Relaxed structures: F-43m InSb(111)A on R-3m MgB9N(0001)

4 cells of InSb(111)A on 3 of MgB9N(0001), with [1-10] along [10-10]; the film is strained by +2.7% and +2.7% in the plane and −1.5% along its normal. The learned potential PET-MAD placed the film on the substrate, for up to three pairs of terminations. DFT then relaxed up to 6 Å on each side of the interface, with the rest of the substrate held and the rest of the film rigid, and the same atoms of each slab alone.

The interface (162 B, 24 In, 18 Mg, 18 N and 24 Sb atoms), relaxed in r2SCAN+rVV10:
246
Lattice="0 9.4845 0 -8.2138 -4.7423 0 0 0 56" pbc="T T F"
Mg -5.502 0.011 6.965
Mg -0.026 0.011 6.965
Mg -2.764 4.754 6.965
B -6.277 -2.692 7.074
B -4.669 -2.692 7.062
B -8.213 0.655 7.075
B -2.737 0.655 7.075
B -7.407 2.05 7.062
B -3.539 2.05 7.074
B -1.931 2.05 7.062
B -5.475 5.397 7.075
B -0.801 6.793 7.074
B -7.343 -2.083 8.214
B -3.61 -2.085 8.213
B -2.738 -0.573 8.213
B -6.348 2.657 8.213
B -4.605 2.66 8.214
B -0.872 2.657 8.213
B -5.476 4.17 8.213
B 0 4.17 8.213
B -1.867 7.402 8.214
N -5.475 0 9.03
N 0.001 0 9.03
N -2.737 4.742 9.03
B -8.213 -3.254 9.301
B -6.764 -0.744 9.302
B -4.186 -0.744 9.3
B -1.288 -0.744 9.302
B -5.475 1.488 9.301
B -6.924 3.998 9.3
B -4.026 3.998 9.302
B -1.448 3.998 9.3
B -2.737 6.231 9.301
B -6.758 -2.422 9.913
B -4.191 -2.42 9.913
B -2.738 0.099 9.914
B -6.929 2.322 9.913
B -4.02 2.321 9.913
B -1.453 2.322 9.913
B -5.476 4.841 9.914
B 0 4.841 9.914
B -1.282 7.063 9.913
N -5.475 -3.162 10.261
N -8.213 1.581 10.261
N -2.737 1.581 10.261
B -8.213 -2.599 10.964
B -7.33 -1.071 10.963
B -3.62 -1.071 10.963
B -1.854 -1.071 10.963
B -5.475 2.143 10.964
B -6.358 3.671 10.963
B -4.592 3.672 10.963
B -0.882 3.671 10.963
B -2.737 6.886 10.964
B -6.347 -0.503 12.212
B -4.604 -0.503 12.212
B -0.871 -0.503 12.212
B -5.476 1.006 12.212
B 0 1.006 12.212
B -7.343 4.239 12.212
B -3.609 4.239 12.212
B -1.867 4.239 12.212
B -2.738 5.748 12.212
Mg -5.476 -3.161 12.354
Mg -2.738 1.581 12.354
Mg 0 6.323 12.354
Mg -2.738 -1.581 13.515
Mg -5.476 3.161 13.515
Mg 0 3.162 13.515
B -7.343 -4.239 13.656
B -5.476 -1.006 13.656
B -6.347 0.503 13.656
B -4.604 0.503 13.656
B -0.871 0.503 13.656
B -2.738 3.736 13.656
B -3.609 5.245 13.656
B -1.867 5.245 13.656
B 0 8.478 13.656
B -6.361 -3.673 14.911
B -5.476 -2.139 14.911
B -7.329 1.07 14.911
B -3.623 1.07 14.911
B -1.853 1.07 14.911
B -2.738 2.603 14.911
B -4.591 5.812 14.911
B -0.885 5.812 14.911
B 0 7.345 14.911
N -2.738 -1.581 15.6
N -5.476 3.161 15.6
N 0 3.162 15.6
B -6.931 -2.322 15.94
B -4.021 -2.322 15.94
B -2.738 -0.099 15.94
B -6.759 2.421 15.94
B -4.193 2.421 15.94
B -1.283 2.421 15.94
B -5.476 4.643 15.94
B 0 4.643 15.94
B -1.455 7.163 15.94
B -6.931 -4.001 16.583
B -5.476 -1.482 16.583
B -6.759 0.741 16.583
B -4.193 0.741 16.583
B -1.283 0.741 16.583
B -2.738 3.26 16.583
B -4.021 5.483 16.583
B -1.455 5.483 16.583
B 0 8.003 16.583
N -5.476 0 16.923
N 0 0 16.923
N -2.738 4.742 16.923
B -6.361 -2.65 17.612
B -4.591 -2.65 17.612
B -2.738 0.559 17.612
B -7.329 2.092 17.612
B -3.623 2.092 17.612
B -1.853 2.092 17.612
B -5.476 5.301 17.612
B 0 5.301 17.612
B -0.885 6.834 17.612
B -7.342 -2.084 18.867
B -3.609 -2.084 18.867
B -2.738 -0.575 18.867
B -6.347 2.658 18.867
B -4.604 2.658 18.867
B -0.871 2.658 18.867
B -5.476 4.168 18.867
B 0 4.168 18.867
B -1.867 7.401 18.867
Mg -5.476 0 19.008
Mg 0 0 19.008
Mg -2.738 4.742 19.008
Mg -5.476 -3.162 20.169
Mg -2.738 1.581 20.169
Mg 0 6.323 20.169
B -7.342 -1.078 20.311
B -3.609 -1.078 20.311
B -1.867 -1.078 20.311
B -5.476 2.155 20.311
B 0 2.155 20.311
B -6.347 3.665 20.311
B -4.604 3.665 20.311
B -0.871 3.665 20.311
B -2.738 6.898 20.311
B -3.618 4.227 21.545
B -1.858 4.227 21.545
B -2.736 5.756 21.545
B -6.361 -0.515 21.578
B -4.599 -0.509 21.568
B -5.482 1.018 21.575
B 0 1.019 21.572
B -7.329 4.227 21.572
B -0.878 8.975 21.562
N -8.213 1.575 22.261
N -2.74 1.572 22.25
N -5.477 6.319 22.264
B -5.472 -1.682 22.617
B -6.931 0.832 22.621
B -4.028 0.837 22.605
B -1.458 0.836 22.603
B -2.737 3.049 22.575
B -6.761 5.574 22.61
B -4.194 5.576 22.575
B -1.279 5.577 22.574
B -0.003 7.802 22.605
B -8.212 -3.069 23.248
B -4.022 -0.835 23.234
B -1.457 -0.836 23.219
B -6.764 3.894 23.25
B -4.192 3.889 23.183
B -1.281 3.892 23.183
B -2.739 6.42 23.185
B -6.922 -0.845 23.262
B -5.484 1.676 23.256
N -5.472 3.162 23.518
N -0.001 3.159 23.513
N -2.739 7.897 23.484
B -3.61 5.245 24.24
B -1.857 5.245 24.247
B -5.445 -1.016 24.325
B -6.367 0.5 24.333
B -4.576 0.534 24.305
B -0.901 0.514 24.31
B -2.731 3.7 24.259
B -7.321 5.24 24.302
B -0.025 8.456 24.301
B -5.379 -2.206 25.536
B -3.584 1.142 25.528
Mg -0.503 3.33 25.468
Mg -4.937 3.428 25.486
B -6.25 5.699 25.522
B -4.611 5.809 25.462
B -0.876 5.881 25.455
Mg -2.583 7.664 25.477
B -7.428 1.063 25.551
B -1.865 1.175 25.561
B -2.735 2.635 25.645
B -0.128 7.337 25.581
Sb -6.76 -2.382 27.432
Sb -6.774 2.47 27.354
Sb -3.227 0.2 27.588
In -0.347 0.045 27.683
Sb -2.869 3.926 27.737
In -3.96 6.705 27.912
In -0.113 4.863 27.958
In -7.93 -4.512 30.475
In -3.57 2.843 30.511
In -3.793 -2.044 30.736
In -7.737 0.378 30.78
Sb -6.552 -2.132 31.517
Sb -2.415 0.373 31.499
Sb -6.338 2.779 31.471
Sb -2.276 5.162 31.587
In -6.47 -1.99 34.365
In -2.363 0.381 34.365
In -6.47 2.752 34.365
In -2.363 5.123 34.365
Sb -5.101 0.381 35.245
Sb -0.994 2.752 35.245
Sb -5.101 5.123 35.245
Sb -0.994 7.494 35.245
In -5.101 0.381 38.076
In -0.994 2.752 38.076
In -5.101 5.123 38.076
In -0.994 7.494 38.076
Sb -7.839 -4.361 38.956
Sb -3.732 -1.99 38.956
Sb -7.839 0.381 38.956
Sb -3.732 2.752 38.956
In -7.839 -4.362 41.787
In -3.732 -1.991 41.787
In -7.839 0.381 41.787
In -3.732 2.752 41.787
Sb -6.47 -1.99 42.667
Sb -2.363 0.381 42.667
Sb -6.47 2.752 42.667
Sb -2.363 5.123 42.667
In -6.54 -2.102 45.52
In -2.252 0.375 45.52
In -6.536 2.843 45.52
In -2.373 5.115 45.538
Sb -5.108 0.372 46.112
Sb -1.011 2.758 46.484
Sb -5.096 5.113 46.483
Sb -1.01 7.473 46.48
In -5.112 0.375 49.044

The strained slab of F-43m InSb(111)A alone (24 In and 24 Sb atoms), relaxed in r2SCAN+rVV10:
48
Lattice="0 9.4845 0 -8.2138 -4.7423 0 0 0 34.56" pbc="T T F"
Sb -3.904 -1.905 6.625
Sb -7.566 0.209 6.627
Sb -3.939 2.261 6.623
In -1.145 2.754 6.623
In -4.907 4.926 6.624
In -1.124 7.137 6.621
Sb -7.861 -4.533 6.676
In -3.775 -2.17 9.486
In -7.872 0.195 9.487
In -3.778 2.552 9.483
In -7.876 -4.547 9.552
Sb -6.506 -2.169 10.417
Sb -2.406 0.193 10.418
Sb -6.508 2.561 10.419
Sb -2.405 4.934 10.4
In -6.521 -2.176 13.243
In -2.414 0.195 13.243
In -6.521 2.567 13.243
In -2.414 4.938 13.243
Sb -5.152 0.196 14.123
Sb -1.045 2.567 14.123
Sb -5.152 4.938 14.123
Sb -1.045 7.309 14.123
In -5.152 0.195 16.954
In -1.046 2.566 16.954
In -5.152 4.938 16.954
In -1.046 7.309 16.954
Sb -7.89 -4.547 17.834
Sb -3.783 -2.175 17.834
Sb -7.89 0.196 17.834
Sb -3.783 2.567 17.834
In -7.89 -4.547 20.665
In -3.783 -2.176 20.665
In -7.89 0.195 20.665
In -3.783 2.567 20.665
Sb -6.521 -2.176 21.545
Sb -2.414 0.196 21.545
Sb -6.521 2.567 21.545
Sb -2.414 4.938 21.545
In -6.592 -2.287 24.398
In -2.304 0.189 24.398
In -6.588 2.658 24.398
In -2.425 4.93 24.416
Sb -5.16 0.187 24.99
Sb -1.063 2.573 25.362
Sb -5.148 4.928 25.361
Sb -1.061 7.288 25.358
In -5.163 0.19 27.922

The strained slab of F-43m InSb(111)A alone (24 In and 24 Sb atoms), relaxed in r2SCAN+rVV10:
48
Lattice="0 9.4845 0 -8.2138 -4.7423 0 0 0 34.56" pbc="T T F"
Sb -7.177 3.262 6.687
In -0.398 4.256 7.117
In -5.533 5.021 8.206
In -0.738 -0.148 8.429
Sb -7.076 1.497 8.944
In -4.231 1.56 8.946
Sb -3.3 -1.06 9
Sb -3.003 4.117 8.981
Sb -7.43 -2.6 9.093
In -3.203 -0.395 11.809
In -7.33 2.037 11.794
In -3.211 4.371 11.824
In -7.313 -2.735 11.899
Sb -5.948 -0.369 12.724
Sb -1.841 2.002 12.724
Sb -5.948 4.373 12.724
Sb -1.841 6.745 12.724
In -5.948 -0.369 15.555
In -1.841 2.002 15.555
In -5.948 4.373 15.555
In -1.841 6.744 15.555
Sb -4.579 2.002 16.435
Sb -0.472 4.373 16.435
Sb -4.579 6.745 16.435
Sb -0.472 9.116 16.435
In -4.579 2.002 19.266
In -0.472 4.373 19.266
In -4.579 6.744 19.266
In -0.472 9.115 19.266
Sb -7.317 -2.74 20.146
Sb -3.21 -0.369 20.146
Sb -7.317 2.002 20.146
Sb -3.21 4.373 20.146
In -7.317 -2.74 22.977
In -3.21 -0.369 22.977
In -7.317 2.002 22.977
In -3.21 4.373 22.977
Sb -5.948 -0.37 23.798
Sb -1.831 1.982 23.86
Sb -5.97 4.371 23.861
Sb -1.83 6.762 23.861
In -5.956 -0.372 26.623
In -2.175 2.558 26.607
In -5.292 4.365 26.605
In -2.179 6.162 26.603
Sb -0.403 4.364 27.846
Sb -4.626 6.801 27.843
Sb -4.624 1.932 27.851
